Relaxed structures from a DFT study of an O vacancy near the interface of Al2O3 on cation-terminated In0.5Ga0.5As(001)

They can include metastable forms and reference structures, such as a clean host or a free molecule. Learned potentials proposed many of the starting structures, and made any amorphous part.

A periodic cell (Al58As48Ga28H2In28O97, charge +1, net moment 1 μB), relaxed in r2SCAN:
261
Lattice="11.849 0 0 0 11.7451 0 0.4268 0.5867 31.418" pbc="T T T"
In 0.478 0.143 0.013
O 7.899 10.581 0.148
Ga 2.651 3.348 0.247
In 6.385 5.696 0.2
In 11.415 6.572 0.289
In 6.139 0.044 0.401
Ga 8.278 3.83 0.702
Ga 2.932 9.157 0.883
Ga 8.991 9.249 0.886
As 4.245 4.839 1.634
As 1.683 1.684 1.829
As 7.518 1.795 1.792
As 10.234 4.798 1.818
As 7.474 7.572 1.843
As 1.503 7.501 1.871
As 10.545 10.812 1.872
As 4.428 10.667 2.013
In 0.043 3.204 3.145
In 5.787 3.314 3.157
Ga 9.022 0.372 3.263
Ga 3.008 6.138 3.297
Ga 8.863 6.211 3.348
In 0.051 9.17 3.335
Ga 2.995 0.387 3.403
In 5.986 9.059 3.369
As 10.286 1.871 4.747
As 1.623 4.66 4.709
As 7.482 4.679 4.716
As 7.628 10.604 4.709
As 4.396 1.828 4.801
As 4.303 7.657 4.779
As 10.287 7.667 4.764
As 1.678 10.583 4.812
In 6.019 0.313 6.195
In 11.876 0.349 6.187
Ga 2.988 3.263 6.23
Ga 8.887 3.281 6.208
In 5.946 6.188 6.203
In 11.903 6.172 6.18
Ga 8.938 9.143 6.216
Ga 3.006 9.133 6.28
As 1.646 1.777 7.679
As 7.589 1.777 7.69
As 4.368 4.716 7.679
As 10.293 4.72 7.657
As 1.64 7.634 7.683
As 7.566 7.66 7.658
As 4.409 10.602 7.679
As 10.308 10.601 7.666
Ga 3.024 0.317 9.136
Ga 8.956 0.31 9.15
In 11.884 3.247 9.14
In 5.979 3.259 9.143
Ga 3.014 6.179 9.138
Ga 8.945 6.199 9.117
In 11.882 9.117 9.136
In 5.976 9.119 9.156
As 4.393 1.778 10.595
As 10.328 1.755 10.618
As 1.642 4.73 10.586
As 7.604 4.73 10.586
As 4.402 7.606 10.601
As 10.321 7.619 10.606
As 1.648 10.581 10.574
As 7.603 10.567 10.601
Ga 3.014 3.267 12.023
Ga 8.975 3.271 12.045
Ga 2.989 9.074 11.998
In 6.037 0.342 12.056
In 11.923 0.285 12.104
In 6.032 6.183 12.106
In 11.921 6.176 12.116
Ga 8.948 9.077 12.063
As 4.39 10.534 13.367
As 1.65 1.848 13.497
As 7.627 1.843 13.507
As 4.409 4.682 13.5
As 10.309 10.513 13.52
As 10.355 4.667 13.571
As 7.652 7.614 13.598
As 1.66 7.673 13.565
Ga 3.071 0.302 14.757
Ga 8.995 0.333 14.909
Ga 3.055 6.153 14.942
In 5.984 9.174 14.906
In 5.966 3.225 15.024
In 11.927 3.237 15.129
Ga 9.018 6.093 15.088
In 11.804 9.018 15.086
As 1.609 10.73 16.206
As 4.512 1.483 16.327
As 7.468 10.794 16.305
As 4.5 7.594 16.376
As 10.378 1.6 16.519
As 7.651 4.561 16.534
As 1.785 4.725 16.477
As 10.388 7.46 16.691
Ga 2.911 9.091 17.402
Ga 8.777 9.148 17.495
Ga 3.084 2.921 17.614
In 6.427 6.479 17.77
In 0.436 0.483 18.042
Ga 8.891 2.845 18.02
O 1.546 8.028 18.131
In 6.107 0.414 18.283
In 0.526 6.211 18.283
O 7.394 8.196 18.371
O 1.637 2.13 18.56
O 7.881 1.507 18.935
O 4.361 3.349 18.917
H 9.649 3.747 19.028
O 2.823 10.052 19.081
O 8.762 10.205 19.118
O 3.384 6.044 19.487
O 4.358 0.72 19.584
Al 1.37 8.998 19.578
O 0.773 4.637 19.725
Al 7.241 9.328 19.741
O 5.747 10.274 19.656
Al 4.599 4.861 19.756
O 6.082 5.864 19.752
O 11.511 9.359 19.782
Al 1.18 2.965 20.044
O 11.674 11.786 19.977
Al 10.213 10.676 20.122
Al 4.065 10.804 20.131
O 11.857 6.991 20.438
Al 4.413 2.267 20.552
Al 8.051 1.494 20.755
O 11.496 2.52 20.785
O 6.316 2.223 20.897
O 2.303 8.343 20.935
Al 3.138 6.837 20.976
O 2.631 2.927 21.059
O 9.61 0.517 21.16
Al 0.527 5.533 21.203
O 7.234 8.24 21.171
O 4.781 4.04 21.341
Al 6.229 6.746 21.314
Al 11.045 8.373 21.29
O 9.638 9.582 21.406
O 8.602 3.118 21.497
Al 11.438 0.885 21.662
O 3.244 10.622 21.796
Al 10.337 3.311 21.908
Al 6.748 3.706 21.898
O 7.376 11.945 21.931
O 2.175 5.668 21.968
O 4.591 6.947 21.962
O 4.352 1.224 22.146
O 11.035 4.923 22.18
O 6.95 5.461 22.298
O 1.286 0.903 22.367
Al 3.111 4.08 22.397
O 9.947 7.422 22.412
Al 8.54 8.587 22.465
O 0.367 9.108 22.465
Al 2.191 9.258 22.468
Al 6.027 1.12 22.612
Al 2.929 12.12 22.768
Al 8.977 11.532 22.851
O 10.855 11.489 23.144
O 11.042 2.288 23.191
O 6.547 2.724 23.369
Al 10.351 6.06 23.403
O 1.649 3.725 23.564
O 2.902 8.077 23.617
O 4.196 4.737 23.668
O 8.571 9.977 23.673
Al 1.114 2.038 23.768
Al 3.841 6.545 23.782
O 7.667 7.692 23.785
Al 11.827 10.208 23.816
O 8.79 1.225 24.024
O 9.006 5.167 24.047
Al 7.285 6.014 23.971
O 1.805 10.289 24.088
O 2.858 1.253 24.324
O 6.171 0.482 24.38
O 11.791 6.335 24.411
Al 7.273 1.835 24.701
Al 1.212 5.072 24.691
O 5.342 6.786 24.688
Al 10.381 1.567 24.827
O 6.872 4.772 25.144
Al 2.422 8.931 25.1
Al 8.228 8.894 25.08
O 12.156 1.384 25.18
Al 5.106 4.611 25.186
O 2.651 5.911 25.224
O 11.04 9.454 25.196
O 6.402 9.483 25.372
Al 8.697 4.149 25.456
O 9.499 7.487 25.541
O 10.289 3.254 25.7
Al 11.442 7.691 25.711
Al 3.778 1.377 25.835
Al 6.146 11.164 25.804
O 4.724 2.949 25.889
Al 5.435 8.106 25.887
O 7.788 2.666 26.167
O 1.276 8.248 26.225
O 3.762 8.676 26.203
O 9.816 12.135 26.227
O 1.054 4.236 26.254
O 4.652 11.722 26.516
O 8.631 9.628 26.69
Al 10.342 10.388 26.665
Al 0.822 0.914 26.763
O 4.559 5.295 26.845
Al 2.633 5.04 26.971
O 8.78 4.964 27.04
Al 9.409 6.584 27.049
O 12.167 11.035 26.969
O 2.47 1.368 27.066
Al 11.474 3.534 27.056
O 11.172 6.483 27.058
O 6.601 7.402 27.076
O 7.044 11.995 27.135
Al 8.614 1.066 27.419
Al 2.65 7.986 27.586
Al 4.836 3.58 27.655
O 11.622 1.915 27.79
Al 7.811 3.725 27.84
O 1.937 6.355 27.974
Al 7.654 8.766 28.032
O 3.12 3.711 28.113
Al 5.639 6.25 28.115
O 10.873 9.316 28.16
O 6.307 4.483 28.328
Al 5.483 11.999 28.318
O 4.975 2.008 28.395
O 4.206 7.457 28.395
O 6.07 9.633 28.435
O 8.778 2.501 28.497
Al 12.127 6.08 28.468
O 8.876 7.377 28.465
Al 0.47 10.225 28.506
Al 3.159 1.827 28.699
O 11.786 4.351 28.661
O 2.056 9.402 28.677
O 9.403 11.903 28.831
O 3.798 11.794 29.106
Al 10.833 1.153 29.233
Al 5.204 8.482 29.436
Al 10.014 8.393 29.454
O 8.469 9.439 29.506
O 11.982 11.542 29.628
O 11.439 7.084 29.691
O 6.183 7.012 29.771
Al 3.053 10.414 29.778
Al 8.169 11.101 29.813
O 6.616 11.979 29.773
O 1.925 2.078 29.919
Al 0.693 3.39 30.012
O 11.253 2.253 30.551
O 4.201 9.303 30.607
H 4.223 3.429 30.728
O 1.464 4.602 31.038
O 10.433 8.75 31.19
O 2.205 10.788 31.27

A periodic cell (Al58As48Ga28H2In28O97, charge +1, net moment 1 μB), relaxed in r2SCAN:
261
Lattice="11.849 0 0 0 11.7451 0 0.4268 0.5867 31.418" pbc="T T T"
In 0.535 0.074 0.065
O 7.942 10.589 0.104
Ga 2.633 3.289 0.229
In 11.426 6.568 0.284
In 6.159 0.017 0.416
In 5.931 6.193 0.433
Ga 9.819 2.413 0.771
Ga 2.952 9.13 0.893
Ga 9.047 9.294 0.854
As 7.572 1.782 1.701
As 4.199 4.725 1.699
As 10.232 4.743 1.714
As 1.679 1.681 1.847
As 1.532 7.47 1.859
As 7.56 7.609 1.894
As 10.562 10.823 1.915
As 4.444 10.636 2.009
In 0.045 3.255 3.173
In 5.921 3.281 3.151
Ga 8.959 0.358 3.284
Ga 2.993 6.12 3.344
Ga 8.899 6.09 3.326
In 0.083 9.135 3.344
Ga 3.024 0.365 3.404
In 5.988 9.059 3.421
As 10.297 1.843 4.735
As 7.515 4.653 4.742
As 10.294 7.62 4.73
As 7.639 10.578 4.749
As 4.442 1.817 4.768
As 1.642 4.636 4.751
As 4.319 7.622 4.794
As 1.695 10.572 4.807
In 6.024 0.298 6.214
In 11.891 0.328 6.187
Ga 3.033 3.227 6.233
Ga 8.93 3.236 6.222
In 5.969 6.16 6.225
In 11.91 6.16 6.197
Ga 8.967 9.096 6.217
Ga 3.017 9.116 6.278
As 1.661 1.762 7.673
As 7.599 1.764 7.699
As 4.386 4.691 7.688
As 10.306 4.699 7.666
As 1.648 7.628 7.687
As 7.582 7.643 7.666
As 4.415 10.581 7.684
As 10.323 10.575 7.661
Ga 3.033 0.298 9.13
Ga 8.97 0.285 9.139
In 11.908 3.229 9.141
Ga 3.027 6.162 9.129
Ga 8.96 6.177 9.118
In 11.897 9.103 9.142
In 5.997 3.239 9.156
In 5.993 9.103 9.156
As 10.335 1.741 10.611
As 4.395 1.762 10.597
As 1.651 4.726 10.588
As 7.611 4.725 10.592
As 4.407 7.595 10.597
As 10.325 7.609 10.607
As 1.653 10.578 10.579
As 7.609 10.562 10.602
Ga 3.021 3.255 12.013
Ga 8.985 3.256 12.034
Ga 2.998 9.065 11.988
In 6.043 0.33 12.052
In 11.929 0.277 12.101
In 6.039 6.176 12.102
In 11.93 6.168 12.111
Ga 8.954 9.067 12.053
As 4.392 10.526 13.368
As 1.653 1.844 13.496
As 7.629 1.839 13.505
As 4.411 4.677 13.495
As 10.307 10.509 13.517
As 10.358 4.66 13.566
As 7.65 7.615 13.599
As 1.662 7.674 13.562
Ga 3.071 0.295 14.747
Ga 8.995 0.327 14.899
Ga 3.059 6.151 14.925
In 5.986 9.17 14.905
In 5.969 3.221 15.013
In 11.929 3.231 15.117
Ga 9.017 6.085 15.07
In 11.807 9.019 15.075
As 1.608 10.73 16.208
As 4.509 1.482 16.322
As 7.473 10.791 16.307
As 4.496 7.591 16.376
As 10.374 1.599 16.515
As 7.65 4.559 16.528
As 1.788 4.724 16.464
As 10.383 7.458 16.68
Ga 2.904 9.086 17.399
Ga 8.778 9.145 17.492
Ga 3.083 2.923 17.599
In 6.429 6.478 17.758
In 0.432 0.49 18.033
Ga 8.888 2.848 18.007
O 1.542 8.02 18.137
In 0.512 6.207 18.246
In 6.104 0.416 18.263
O 7.392 8.194 18.369
O 1.637 2.136 18.558
O 7.878 1.511 18.935
O 4.353 3.354 18.918
H 9.643 3.744 19.027
O 2.813 10.047 19.085
O 8.759 10.2 19.127
O 3.389 6.055 19.495
O 4.356 0.721 19.585
Al 1.361 8.987 19.579
O 0.774 4.656 19.717
Al 4.6 4.869 19.747
Al 7.23 9.33 19.729
O 5.735 10.268 19.658
O 6.083 5.87 19.753
O 11.506 9.37 19.789
Al 1.179 2.983 20.03
O 11.664 11.798 19.979
Al 10.21 10.683 20.119
Al 4.057 10.805 20.123
Al 4.404 2.273 20.538
O 11.863 7.016 20.456
Al 8.047 1.502 20.749
O 11.496 2.535 20.778
O 6.31 2.227 20.899
O 2.3 8.352 20.948
Al 3.143 6.851 20.979
O 2.624 2.94 21.058
O 9.609 0.531 21.174
Al 0.535 5.55 21.193
O 7.236 8.248 21.168
O 4.783 4.051 21.339
Al 6.23 6.753 21.309
Al 11.044 8.392 21.298
O 9.643 9.611 21.43
O 8.597 3.128 21.496
Al 11.433 0.902 21.65
O 3.239 10.637 21.8
Al 10.334 3.325 21.892
Al 6.735 3.714 21.89
O 7.369 11.953 21.929
O 2.18 5.683 21.976
O 4.596 6.963 21.973
O 4.342 1.247 22.145
O 11.04 4.934 22.169
O 6.956 5.466 22.292
O 1.273 0.907 22.372
Al 3.116 4.089 22.391
O 9.937 7.436 22.416
Al 8.53 8.6 22.461
O 0.36 9.136 22.477
Al 2.186 9.276 22.47
Al 6.02 1.135 22.596
Al 8.964 11.538 22.847
Al 2.924 12.138 22.761
O 11.04 2.306 23.183
O 10.836 11.526 23.195
O 6.537 2.738 23.368
Al 10.363 6.067 23.386
O 1.649 3.736 23.561
O 2.899 8.095 23.625
O 4.192 4.751 23.668
O 8.552 9.985 23.677
Al 1.11 2.052 23.766
Al 3.835 6.558 23.771
O 7.645 7.696 23.782
Al 11.822 10.235 23.827
O 8.767 1.236 24.025
O 9.023 5.17 24.047
Al 7.329 6.003 23.952
O 1.799 10.31 24.1
O 2.85 1.271 24.321
O 6.147 0.493 24.375
O 11.795 6.351 24.401
Al 7.25 1.844 24.699
Al 1.218 5.085 24.679
O 5.304 6.774 24.733
Al 10.38 1.546 24.788
O 6.882 4.786 25.142
Al 8.212 8.902 25.073
Al 2.418 8.954 25.101
O 12.152 1.404 25.187
Al 5.104 4.665 25.191
O 2.652 5.917 25.236
O 11.043 9.475 25.213
Al 8.695 4.144 25.45
O 6.386 9.483 25.379
O 9.487 7.499 25.525
O 10.277 3.246 25.683
Al 11.439 7.708 25.692
Al 3.77 1.4 25.828
Al 6.119 11.168 25.794
O 4.716 2.978 25.895
Al 5.413 8.111 25.905
O 7.779 2.661 26.183
O 1.049 4.244 26.242
O 1.271 8.26 26.22
O 3.749 8.711 26.218
O 9.817 12.138 26.213
O 4.633 11.737 26.517
O 8.626 9.634 26.686
Al 10.338 10.399 26.678
Al 0.81 0.939 26.772
O 4.553 5.299 26.879
Al 11.457 3.551 27.021
O 8.794 4.959 27.038
Al 2.624 5.05 26.971
O 11.166 6.506 27.037
Al 9.405 6.589 27.028
O 12.148 11.072 27.027
O 2.46 1.387 27.065
O 6.581 7.407 27.105
O 7.024 12.007 27.118
Al 8.595 1.069 27.371
Al 2.62 8.008 27.58
Al 4.827 3.583 27.66
O 11.617 1.953 27.813
Al 7.832 3.722 27.85
O 1.928 6.37 27.974
Al 7.654 8.767 28.012
O 3.1 3.718 28.133
Al 5.626 6.245 28.133
O 10.855 9.348 28.191
O 6.32 4.478 28.337
Al 5.468 12.001 28.311
O 4.955 2.01 28.402
Al 12.114 6.111 28.446
O 8.874 7.378 28.444
O 4.188 7.472 28.382
O 6.063 9.67 28.385
O 8.839 2.495 28.481
O 11.775 4.381 28.622
Al 0.427 10.281 28.575
Al 3.139 1.826 28.7
O 2.017 9.425 28.694
O 9.363 11.889 28.79
O 3.775 11.8 29.113
Al 10.73 1.212 29.2
Al 5.195 8.52 29.37
Al 10 8.386 29.454
O 8.434 9.416 29.508
O 11.425 7.087 29.684
O 11.889 11.623 29.693
O 6.155 7.055 29.804
Al 3.06 10.399 29.774
Al 8.141 11.085 29.783
O 6.595 11.967 29.771
O 1.838 2.043 29.889
Al 0.723 3.431 29.925
O 11.097 2.432 30.524
O 4.227 9.302 30.592
H 4.19 3.372 30.698
O 1.474 4.587 30.997
O 10.455 8.768 31.171
O 2.201 10.733 31.263

A periodic cell (Al58As48Ga28H2In28O97), relaxed in r2SCAN:
261
Lattice="11.849 0 0 0 11.7451 0 0.4268 0.5867 31.418" pbc="T T T"
In 0.471 0.151 0.053
Ga 2.693 3.372 0.246
Ga 6.255 5.812 0.171
O 7.878 10.567 0.162
In 11.431 6.611 0.31
In 6.112 0.029 0.423
In 8.189 3.901 0.443
Ga 2.922 9.182 0.915
Ga 8.954 9.223 0.895
As 4.324 4.887 1.574
As 1.698 1.713 1.827
As 7.488 1.761 1.789
As 10.268 4.825 1.799
As 7.402 7.503 1.761
As 1.513 7.517 1.88
As 10.523 10.791 1.871
As 4.419 10.666 2.039
In 0.048 3.221 3.144
In 5.803 3.311 3.137
Ga 9.012 0.367 3.256
Ga 3.042 6.145 3.264
Ga 8.85 6.191 3.297
In 5.992 9.03 3.347
In 0.047 9.172 3.348
Ga 2.99 0.401 3.412
As 10.283 1.873 4.731
As 1.642 4.677 4.688
As 7.484 4.68 4.701
As 10.256 7.664 4.738
As 7.62 10.592 4.694
As 4.394 1.85 4.793
As 4.308 7.656 4.779
As 1.67 10.597 4.815
In 11.901 6.181 6.145
In 6.017 0.314 6.169
In 11.871 0.357 6.185
Ga 2.988 3.273 6.22
Ga 8.891 3.283 6.189
In 5.954 6.183 6.193
Ga 8.935 9.14 6.203
Ga 3.006 9.136 6.264
As 10.295 4.729 7.641
As 1.637 1.796 7.676
As 7.581 1.785 7.675
As 4.365 4.724 7.677
As 1.627 7.646 7.67
As 7.56 7.668 7.656
As 4.404 10.613 7.67
As 10.298 10.606 7.66
Ga 3.021 0.326 9.115
Ga 8.95 0.317 9.129
In 5.98 3.261 9.128
In 11.881 3.261 9.13
Ga 3.008 6.188 9.116
Ga 8.947 6.204 9.096
In 5.973 9.129 9.141
In 11.881 9.125 9.122
As 4.385 1.788 10.59
As 10.317 1.768 10.61
As 1.635 4.748 10.584
As 7.599 4.744 10.578
As 4.39 7.62 10.593
As 10.312 7.632 10.6
As 1.64 10.599 10.569
As 7.593 10.584 10.597
In 6.03 0.354 12.043
Ga 3.009 3.277 12.006
Ga 8.968 3.28 12.029
Ga 2.985 9.089 11.982
Ga 8.941 9.089 12.044
In 11.917 0.3 12.088
In 6.027 6.197 12.086
In 11.916 6.192 12.102
As 4.381 10.548 13.367
As 1.643 1.861 13.494
As 7.618 1.857 13.507
As 4.402 4.698 13.493
As 10.298 10.53 13.515
As 10.347 4.682 13.566
As 7.641 7.631 13.594
As 1.653 7.692 13.563
Ga 3.062 0.314 14.749
Ga 8.987 0.346 14.9
Ga 3.049 6.168 14.927
In 5.979 9.188 14.898
In 5.959 3.24 15.012
In 11.923 3.252 15.113
Ga 9.009 6.105 15.072
In 11.798 9.038 15.072
As 1.603 10.743 16.215
As 4.507 1.496 16.326
As 7.47 10.802 16.311
As 4.494 7.61 16.376
As 10.371 1.618 16.516
As 7.642 4.574 16.533
As 1.784 4.738 16.474
As 10.383 7.473 16.685
Ga 2.904 9.102 17.405
Ga 8.777 9.156 17.497
Ga 3.084 2.936 17.61
In 6.421 6.495 17.765
In 0.428 0.506 18.036
Ga 8.886 2.863 18.013
O 1.549 8.032 18.151
In 6.108 0.427 18.268
In 0.514 6.221 18.264
O 7.395 8.204 18.38
O 1.643 2.143 18.57
O 7.885 1.518 18.941
O 4.36 3.36 18.926
H 9.639 3.759 19.033
O 2.824 10.058 19.095
O 8.768 10.207 19.133
O 3.397 6.058 19.504
O 4.367 0.727 19.595
Al 1.376 9.002 19.593
O 0.78 4.655 19.729
Al 7.241 9.336 19.745
O 5.745 10.273 19.674
Al 4.609 4.873 19.76
O 6.089 5.878 19.76
O 11.519 9.373 19.805
Al 1.188 2.983 20.047
O 11.674 11.801 19.981
Al 10.219 10.685 20.13
Al 4.069 10.811 20.137
O 11.865 7.011 20.46
Al 4.419 2.279 20.552
Al 8.059 1.504 20.756
O 11.507 2.534 20.797
O 6.324 2.232 20.905
Al 3.15 6.852 20.989
O 2.312 8.357 20.958
O 2.636 2.942 21.07
O 9.618 0.531 21.174
Al 0.54 5.549 21.205
O 7.245 8.251 21.181
O 4.793 4.053 21.349
Al 6.238 6.756 21.319
Al 11.054 8.39 21.309
O 9.647 9.602 21.43
O 8.611 3.129 21.506
Al 11.445 0.895 21.663
O 3.25 10.639 21.813
Al 10.346 3.323 21.915
Al 6.752 3.715 21.902
O 7.385 11.955 21.938
O 2.185 5.683 21.982
O 4.603 6.965 21.98
O 4.361 1.245 22.154
O 11.049 4.934 22.186
O 6.966 5.47 22.3
O 1.289 0.912 22.377
Al 3.122 4.093 22.407
O 9.95 7.436 22.429
Al 8.542 8.601 22.476
O 0.375 9.122 22.487
Al 2.199 9.275 22.489
Al 6.037 1.133 22.613
Al 2.939 12.143 22.772
Al 8.985 11.539 22.858
O 11.048 2.304 23.204
O 10.86 11.502 23.164
O 6.558 2.734 23.375
Al 10.37 6.069 23.407
O 1.655 3.737 23.574
O 2.913 8.095 23.641
O 4.203 4.756 23.675
O 8.566 9.987 23.688
Al 1.116 2.05 23.777
Al 3.843 6.56 23.79
O 7.665 7.698 23.796
Al 11.834 10.222 23.837
O 8.796 1.232 24.035
Al 7.329 6.009 23.966
O 9.028 5.168 24.054
O 1.809 10.297 24.116
O 2.865 1.272 24.329
O 6.18 0.489 24.384
O 11.797 6.347 24.426
Al 7.278 1.844 24.707
Al 1.217 5.08 24.701
O 5.324 6.785 24.731
Al 10.387 1.571 24.837
Al 2.427 8.94 25.129
Al 8.229 8.9 25.093
O 12.161 1.39 25.189
Al 5.111 4.668 25.203
O 6.885 4.795 25.151
O 2.654 5.917 25.237
O 11.039 9.46 25.21
O 6.399 9.48 25.401
Al 8.707 4.156 25.469
O 9.495 7.492 25.557
O 10.294 3.26 25.716
Al 11.446 7.701 25.732
Al 3.786 1.403 25.841
Al 6.15 11.172 25.812
O 4.726 2.985 25.894
Al 5.435 8.103 25.93
O 7.786 2.681 26.172
O 1.278 8.256 26.247
O 3.763 8.678 26.242
O 9.817 12.145 26.244
O 1.055 4.245 26.263
O 4.658 11.741 26.517
O 8.633 9.636 26.7
Al 10.346 10.397 26.679
Al 0.829 0.923 26.774
O 4.554 5.32 26.875
Al 2.631 5.051 26.983
O 12.174 11.043 26.981
O 2.475 1.382 27.069
Al 11.479 3.541 27.071
O 8.78 4.974 27.052
O 11.174 6.489 27.075
Al 9.411 6.593 27.069
O 6.592 7.4 27.131
O 7.049 12.002 27.143
Al 8.616 1.079 27.441
Al 2.659 7.995 27.624
Al 4.828 3.598 27.661
O 11.621 1.92 27.797
Al 7.794 3.742 27.843
O 1.941 6.365 27.99
Al 7.663 8.781 28.049
O 3.114 3.72 28.12
Al 5.628 6.256 28.17
O 10.879 9.323 28.164
O 6.298 4.501 28.348
Al 5.489 12.021 28.328
O 4.975 2.023 28.391
O 8.746 2.52 28.517
Al 12.132 6.088 28.488
O 8.877 7.387 28.482
O 4.214 7.462 28.452
O 6.079 9.622 28.467
Al 0.476 10.232 28.52
Al 3.16 1.835 28.707
O 11.789 4.358 28.673
O 2.063 9.413 28.698
O 9.408 11.929 28.852
O 3.805 11.805 29.107
Al 10.857 1.153 29.252
Al 10.022 8.404 29.468
Al 5.209 8.496 29.49
O 8.488 9.462 29.504
O 11.991 11.544 29.643
O 11.448 7.1 29.703
Al 3.057 10.435 29.801
Al 8.171 11.118 29.832
O 6.617 11.993 29.777
O 1.914 2.067 29.911
O 6.16 7.012 29.891
Al 0.712 3.395 30.024
O 11.253 2.273 30.557
O 4.202 9.332 30.634
H 4.229 3.389 30.717
O 1.506 4.612 31.016
O 10.438 8.768 31.193
O 2.205 10.811 31.284
